Relaxed structures from a DFT study of these cases:
- bulk polar (Pca21) Hf0.5Zr0.5O2; ordered alloy, stress-free
- bulk bcc Mo; stress-free
- a shorted capacitor of polar (Pca21) Hf0.5Zr0.5O2 (001) between Mo(110) electrodes; 8 cation planes thick, ordered alloy, bcc Mo strained to fit the film, abrupt single-domain model

They can include metastable forms, forms that only their symmetry keeps from distorting, and reference structures, such as a clean host or a free molecule. Many lattices were held, and may come from another functional. Learned potentials proposed many of the starting structures, and made any amorphous part.

A periodic stack of film and electrode (24 Hf, 55 Mo, 95 O and 24 Zr atoms), relaxed in r2SCAN+rVV10 with its third lattice vector free:
198
Lattice="5.2453 0 0 0.0046 15.1053 0 1.517 2.6069 31.6402" pbc="T T T"
Hf 5.181 5.057 0.033
O 0.822 1.648 0.577
O 0.919 6.756 0.724
O 3.294 11.129 0.703
O 3.502 1.036 0.806
O 3.581 6.093 0.825
O 0.761 11.657 0.804
O 1.482 4.04 1.076
O 4.094 8.749 1.117
O 4.117 3.654 1.208
O 4.029 13.675 1.174
O 1.374 14.177 1.193
Hf 0.203 2.564 2.411
Hf 5.318 7.566 2.411
Zr 2.809 4.954 2.48
Zr 2.891 10.151 2.455
Hf 0.201 12.776 2.47
Zr 2.843 15.038 2.501
O 1.965 1.652 3.137
O 4.606 0.941 3.237
O 1.877 6.625 3.194
O 4.534 11.084 3.216
O 1.914 11.748 3.227
O 4.515 5.993 3.294
O 1.185 9.069 3.363
O 3.863 3.599 3.723
O 1.199 3.964 3.672
O 3.847 8.666 3.677
O 3.904 13.679 3.743
O 1.267 14.096 3.751
Zr 2.512 7.571 4.935
Hf 5.136 9.979 4.928
Zr 2.488 2.587 4.991
Hf 5.113 4.906 5.015
Zr 2.494 12.683 5.031
Hf 5.116 15.021 5.035
O 3.334 0.874 5.68
O 0.722 1.613 5.709
O 3.361 5.922 5.711
O 0.731 6.621 5.688
O 3.399 10.961 5.663
O 0.748 11.649 5.729
O 1.461 8.998 6.102
O 1.426 3.971 6.239
O 4.109 8.619 6.206
O 4.061 3.557 6.261
O 4.069 13.636 6.275
O 1.421 14.039 6.277
Hf 5.456 2.601 7.533
Zr 2.828 4.937 7.542
Hf 5.453 7.621 7.476
Zr 2.838 9.976 7.473
Hf 5.46 12.67 7.536
Zr 2.833 15.02 7.554
O 4.615 0.883 8.201
O 1.981 1.646 8.187
O 4.604 5.936 8.207
O 1.973 6.671 8.17
O 4.58 10.979 8.231
O 1.973 11.681 8.213
O 3.893 8.608 8.749
O 1.252 9.013 8.71
O 3.908 3.564 8.787
O 1.26 3.983 8.781
O 3.911 13.635 8.794
O 1.266 14.035 8.796
Hf 5.105 4.934 10.05
Zr 2.491 7.615 10.023
Hf 5.123 9.957 10.012
Zr 2.482 2.596 10.065
Zr 2.51 12.658 10.064
Hf 5.119 15.002 10.058
O 0.695 1.632 10.695
O 3.326 5.892 10.679
O 0.698 6.666 10.691
O 3.327 15.946 10.664
O 3.396 10.952 10.764
O 0.743 11.639 10.778
O 4.042 3.56 11.311
O 1.396 3.99 11.308
O 4.075 8.603 11.294
O 1.428 9.006 11.285
O 4.074 13.619 11.319
O 1.426 14.03 11.307
Hf 5.457 7.622 12.549
Hf 5.454 2.618 12.569
Zr 2.83 4.932 12.587
Zr 2.839 9.953 12.56
Hf 5.483 12.67 12.577
Zr 2.839 15.045 12.572
O 2.013 1.697 13.128
O 2 6.714 13.143
O 4.666 15.945 13.137
O 4.627 5.896 13.173
O 1.999 11.682 13.247
O 4.542 11.039 13.476
O 3.917 3.533 13.836
O 1.266 4.005 13.842
O 3.92 8.605 13.837
O 3.967 13.637 13.83
O 1.315 14.027 13.815
O 1.276 9.024 13.853
Hf 5.108 15.042 15.043
Zr 2.434 2.629 15.109
Hf 5.059 4.923 15.094
Zr 2.442 7.544 15.083
Hf 5.12 9.884 15.128
Zr 2.616 12.659 15.067
O 3.265 15.926 15.501
O 5.885 1.678 15.564
O 3.227 5.791 15.552
O 5.866 6.687 15.66
O 1.069 11.47 15.773
O 1.41 13.941 16.242
O 3.937 8.589 16.344
O 3.841 11.202 16.317
O 3.956 3.515 16.394
O 1.248 4.035 16.407
O 4.048 13.723 16.425
O 1.354 8.929 16.476
Hf 5.488 12.556 17.353
Zr 2.745 15.125 17.522
Hf 5.393 2.596 17.583
Hf 5.338 7.64 17.637
Zr 2.787 4.762 17.678
Zr 2.8 9.87 17.662
O 2.063 1.909 17.825
O 4.641 15.876 17.924
O 4.123 6.152 18.045
O 1.484 6.296 18.402
O 1.72 11.441 18.389
O 1.189 13.99 18.66
Mo 2.061 2.236 19.977
Mo 5.98 10.292 20.032
Mo 4.782 15.909 20.033
Mo 1.462 4.896 20.133
Mo 1.346 7.645 20.121
Mo 3.723 8.984 20.142
Mo 3.078 11.776 20.126
Mo 4.381 3.523 20.161
Mo 4.046 6.267 20.172
Mo 5.31 13.106 20.279
Mo 2.469 14.504 20.285
Mo 5.885 2.82 22.242
Mo 3.004 4.206 22.277
Mo 5.429 5.592 22.279
Mo 2.574 6.95 22.288
Mo 4.986 8.319 22.294
Mo 2.106 9.71 22.26
Mo 4.504 11.047 22.284
Mo 1.608 12.405 22.297
Mo 3.982 13.813 22.305
Mo 1.095 15.227 22.272
Mo 3.48 16.583 22.255
Mo 2.07 2.164 24.437
Mo 4.917 15.886 24.445
Mo 4.447 3.524 24.454
Mo 1.587 4.875 24.46
Mo 3.991 6.252 24.467
Mo 6.398 7.646 24.459
Mo 3.529 9.004 24.478
Mo 5.907 10.371 24.468
Mo 3.047 11.742 24.458
Mo 5.427 13.127 24.473
Mo 2.539 14.502 24.471
Mo 2.529 6.918 26.638
Mo 4.912 8.278 26.639
Mo 3.97 13.775 26.633
Mo 6.397 15.201 26.616
Mo 3.517 16.561 26.609
Mo 5.87 2.849 26.651
Mo 3.025 4.219 26.665
Mo 5.417 5.556 26.669
Mo 2.099 9.713 26.66
Mo 4.477 11.083 26.664
Mo 1.619 12.424 26.696
Mo 3.524 9.016 28.717
Mo 5.436 13.227 28.739
Mo 4.896 15.785 28.666
Mo 2.161 17.309 28.66
Mo 3.931 6.14 28.841
Mo 6.39 7.675 28.757
Mo 5.853 10.262 28.805
Mo 2.461 14.545 28.842
Mo 4.516 3.445 28.896
Mo 1.461 4.757 28.921
Mo 3.035 11.769 28.926
O 2.863 7.591 30.108
O 5.178 11.714 30.188
O 5.617 6.405 30.289
O 2.196 16.107 30.408
O 4.813 16.985 30.424
O 2.809 11.707 31.205
Zr 4.165 10.226 31.404
Hf 6.473 12.881 31.426
Zr 3.904 15.412 31.538
Hf 6.567 17.668 31.526
Zr 4.133 5.192 31.594
